Relaxed surfaces of Fe2AsMn2Se2 (P4/nmm)

Miller indices refer to the conventional cell with roughly a = 3.8 Å, c = 33.2 Å. A slab's termination, or an adsorbate's site, needn't be the most stable one. Unless it was free, the lattice is the bulk crystal's, which may come from another functional.

A (001) slab (8 As, 16 Fe, 16 Mn and 16 Se atoms, net moment 0.2 μB), relaxed in r2SCAN with the first 48 atoms held:
56
Lattice="3.8486 0 0 0 3.8486 0 0 0 77.952" pbc="T T F"
Fe 0 0 11.383
Fe 1.924 1.924 11.383
Fe 1.924 0 12.963
As 0 1.924 12.983
As 1.924 0 15.46
Fe 0 1.924 15.48
Fe 0 0 17.06
Fe 1.924 1.924 17.06
Fe 1.924 0 18.624
As 0 1.924 18.643
Se 1.924 0 21.255
Mn 0 1.924 21.303
Mn 1.924 0 23.952
Se 0 1.924 24.014
Se 1.924 0 26.706
Mn 0 1.924 26.768
Mn 1.924 0 29.391
Se 0 1.924 29.454
Se 1.924 0 32.15
Mn 0 1.924 32.213
Mn 1.924 0 34.836
Se 0 1.924 34.898
Se 1.924 0 37.589
Mn 0 1.924 37.652
Mn 1.924 0 40.3
Se 0 1.924 40.348
As 1.924 0 42.961
Fe 0 1.924 42.98
Fe 0 0 44.543
Fe 1.924 1.924 44.543
Fe 1.924 0 46.123
As 0 1.924 46.144
As 1.924 0 48.62
Fe 0 1.924 48.641
Fe 0 0 50.221
Fe 1.924 1.924 50.221
Fe 1.924 0 51.784
As 0 1.924 51.803
Se 1.924 0 54.415
Mn 0 1.924 54.464
Mn 1.924 0 57.112
Se 0 1.924 57.175
Se 1.924 0 59.866
Mn 0 1.924 59.928
Mn 1.924 0 62.551
Se 0 1.924 62.614
Se 1.924 0 65.31
Mn 0 1.924 65.373
Se 0 1.924 7.116
Mn 1.924 0 7.311
Fe 0 1.924 9.734
As 1.924 0 9.844
Se 0 1.924 68.029
Mn 1.924 0 68.082
Mn 0 1.924 70.645
Se 1.924 0 70.841

A (001) slab (8 As, 16 Fe, 16 Mn and 16 Se atoms), relaxed in r2SCAN:
56
Lattice="3.8486 0 0 0 3.8486 0 0 0 77.9045" pbc="T T F"
Se 1.924 0 7.031
Mn 0 1.924 7.37
Mn 1.924 0 9.668
Se 0 1.924 9.92
Se 1.924 0 12.551
Mn 0 1.924 12.678
Mn 1.924 0 15.253
Se 0 1.924 15.34
As 1.924 0 17.934
Fe 0 1.924 17.965
Fe 0 0 19.525
Fe 1.924 1.924 19.525
Fe 1.924 0 21.104
As 0 1.924 21.126
As 1.924 0 23.607
Fe 0 1.924 23.629
Fe 0 0 25.209
Fe 1.924 1.924 25.209
Fe 1.924 0 26.775
As 0 1.924 26.794
Se 1.924 0 29.406
Mn 0 1.924 29.456
Mn 1.924 0 32.104
Se 0 1.924 32.165
Se 1.924 0 34.856
Mn 0 1.924 34.919
Mn 1.924 0 37.542
Se 0 1.924 37.604
Se 1.924 0 40.3
Mn 0 1.924 40.363
Mn 1.924 0 42.985
Se 0 1.924 43.049
Se 1.924 0 45.74
Mn 0 1.924 45.801
Mn 1.924 0 48.448
Se 0 1.924 48.498
As 1.924 0 51.11
Fe 0 1.924 51.129
Fe 0 0 52.696
Fe 1.924 1.924 52.696
Fe 1.924 0 54.275
As 0 1.924 54.297
As 1.924 0 56.778
Fe 0 1.924 56.8
Fe 0 0 58.38
Fe 1.924 1.924 58.38
Fe 1.924 0 59.94
As 0 1.924 59.971
Se 1.924 0 62.564
Mn 0 1.924 62.651
Mn 1.924 0 65.226
Se 0 1.924 65.354
Se 1.924 0 67.985
Mn 0 1.924 68.236
Mn 1.924 0 70.535
Se 0 1.924 70.874
